Relaxed structures: Fm-3m Al(111) on R-3 CaPdF6(01-12)

4 cells of Al(111) on 1 of CaPdF6(01-12), with [1-21] along [2-1-10]; the film is strained by +3.8% and +1.4% in the plane and −1.9% along its normal. The learned potential PET-MAD placed the film on the substrate, for up to three pairs of terminations. DFT then relaxed up to 6 Å on each side of the interface, with the rest of the substrate held and the rest of the film rigid, and the same atoms of each slab alone.

The interface (Al24Ca5F30Pd5), relaxed in r2SCAN+rVV10:
64
Lattice="5.058 0 0 0 5.7043 0 0 0 44.8" pbc="T T F"
F 3.435 5.679 6.819
F 1.038 0.579 7.836
F 1.858 3.657 7.811
Pd 2.579 5.327 8.452
Ca 0.094 2.443 8.579
F 3.281 1.287 9.095
F 4.114 4.363 9.063
F 1.732 4.961 10.167
F 0.887 2.137 10.609
F 3.529 2.762 11.605
F 4.367 0.155 11.654
Pd 0 1.829 12.277
Ca 2.529 4.681 12.277
F 1.544 0.909 12.937
F 0.689 3.507 12.889
F 4.203 1.52 13.961
F 3.384 4.38 14.355
F 1.84 2.394 15.427
F 0.985 4.991 15.38
Ca 0 1.219 16.04
Pd 2.529 4.071 16.04
F 3.218 0.045 16.652
F 4.073 3.152 16.7
F 1.674 3.762 17.724
F 0.855 0.919 18.118
F 3.514 1.529 19.143
F 4.369 4.636 19.19
Ca 2.665 3.343 19.573
Pd 0.253 0.498 19.908
F 0.909 2.243 20.652
F 1.958 4.446 21.411
Pd 2.667 0.587 21.478
F 3.466 2.453 21.738
F 4.717 5.622 21.799
Ca 0.207 3.49 22.511
F 1.378 1.839 23.559
F 1.404 4.812 24.002
Al 1.904 0.593 24.565
F 3.67 0.514 24.691
F 4.355 3.401 24.782
F 2.132 3.3 26.01
Al 3.907 3.448 26.448
Al 3.996 0.534 26.63
Al 1.337 1.823 26.794
Al 3.067 1.89 28.915
Al 0.477 3.308 28.904
Al 3.05 4.736 28.854
Al 0.514 0.397 28.967
Al 2.169 0.455 31.206
Al 4.698 1.881 31.206
Al 2.169 3.307 31.206
Al 4.698 4.733 31.206
Al 3.855 0.455 33.459
Al 1.326 1.881 33.459
Al 3.855 3.307 33.459
Al 1.326 4.733 33.459
Al 0.473 0.451 35.708
Al 3.002 1.877 35.708
Al 0.473 3.304 35.708
Al 3.002 4.73 35.708
Al 2.153 0.445 37.99
Al 4.682 1.871 37.99
Al 2.153 3.297 37.99
Al 4.682 4.724 37.99

The strained slab of Fm-3m Al(111) alone (Al24), relaxed in r2SCAN+rVV10:
24
Lattice="5.058 0 0 0 5.7043 0 0 0 25.6" pbc="T T F"
Al 3.933 0.412 7.143
Al 1.404 1.838 7.143
Al 3.933 3.264 7.143
Al 1.404 4.69 7.143
Al 0.558 0.409 9.425
Al 3.087 1.835 9.425
Al 0.558 3.261 9.425
Al 3.087 4.687 9.425
Al 2.228 0.409 11.673
Al 4.757 1.835 11.673
Al 2.228 3.262 11.673
Al 4.757 4.688 11.673
Al 3.914 0.409 13.927
Al 1.385 1.835 13.927
Al 3.914 3.262 13.927
Al 1.385 4.688 13.927
Al 0.532 0.406 16.175
Al 3.061 1.832 16.175
Al 0.532 3.258 16.175
Al 3.061 4.684 16.175
Al 2.212 0.4 18.457
Al 4.741 1.826 18.457
Al 2.212 3.252 18.457
Al 4.741 4.678 18.457
